Relaxed point defects in In3GaO6 (Ia-3)

Each is one defect in a periodic cell, named by the atoms that it adds and removes. Nearby atoms may have rearranged, and its site needn't be the most stable one. Unless it was free, the lattice is the bulk crystal's, which may come from another functional.

One O vacancy (Ga8In24O47), relaxed in r2SCAN:
79
Lattice="0 0 -9.9351 0 9.9351 0 9.9351 0 0" pbc="T T T"
Ga 4.959 0.021 -9.921
Ga 9.923 0.013 -9.901
In 2.492 2.87 -9.905
Ga 4.976 4.978 -9.927
In 2.484 7.834 -9.909
O 6.303 3.689 -9.074
O 1.333 6.251 -9.062
O 8.607 8.653 -9.071
O 3.644 1.298 -9.043
O 6.24 0.881 -8.616
O 9.054 1.324 -8.617
O 0.866 3.648 -8.617
O 3.698 4.127 -8.592
O 8.651 5.814 -8.623
O 5.833 6.303 -8.641
O 4.092 8.636 -8.628
O 1.269 9.077 -8.549
In 4.964 2.494 -7.796
In 9.927 7.42 -7.834
In 7.086 4.965 -7.454
In 7.767 9.926 -7.469
In 2.826 0.029 -7.411
In 2.126 4.974 -7.428
In 9.928 2.485 -7.061
In 4.946 7.457 -7.085
O 8.646 4.101 -6.292
O 3.671 5.854 -6.268
O 9 8.541 -6.285
O 6.223 9.08 -6.274
O 4.051 1.363 -6.218
O 5.831 3.648 -6.242
O 0.857 6.307 -6.228
O 1.242 0.852 -6.138
O 8.601 1.246 -5.812
O 1.317 3.69 -5.804
O 6.272 6.244 -5.827
O 3.629 8.672 -5.808
Ga 9.846 9.778 -5.095
Ga 4.955 0.02 -4.954
In 7.447 2.846 -4.963
Ga 4.966 4.981 -4.955
Ga 9.93 4.99 -4.962
In 2.452 2.153 -4.851
In 2.476 7.128 -4.939
In 7.394 7.788 -4.936
O 6.282 1.294 -4.1
O 3.675 3.724 -4.091
O 8.613 6.259 -4.087
O 1.281 8.763 -4.088
O 9.098 3.639 -3.715
O 4.103 6.323 -3.669
O 5.825 8.629 -3.663
O 8.639 9.08 -3.668
O 3.694 0.865 -3.62
O 6.271 4.115 -3.635
O 1.287 5.885 -3.622
In 4.981 2.511 -2.826
In 9.929 7.478 -2.816
In 7.091 0.02 -2.472
In 7.838 4.949 -2.466
In 2.852 4.992 -2.464
In 2.107 0.091 -2.421
In 0.135 2.451 -2.218
In 4.961 7.472 -2.098
O 8.678 0.86 -1.333
O 5.838 1.341 -1.273
O 4.115 3.665 -1.263
O 1.308 4.134 -1.29
O 6.258 5.833 -1.319
O 9.076 6.296 -1.273
O 0.869 8.63 -1.26
O 3.671 9.104 -1.303
O 8.677 3.654 -0.903
O 3.654 6.274 -0.84
O 6.284 8.668 -0.847
O 1.314 1.275 -0.735
In 7.48 2.14 -0.015
Ga 0.009 4.95 -0.004
In 7.448 7.091 -0.003
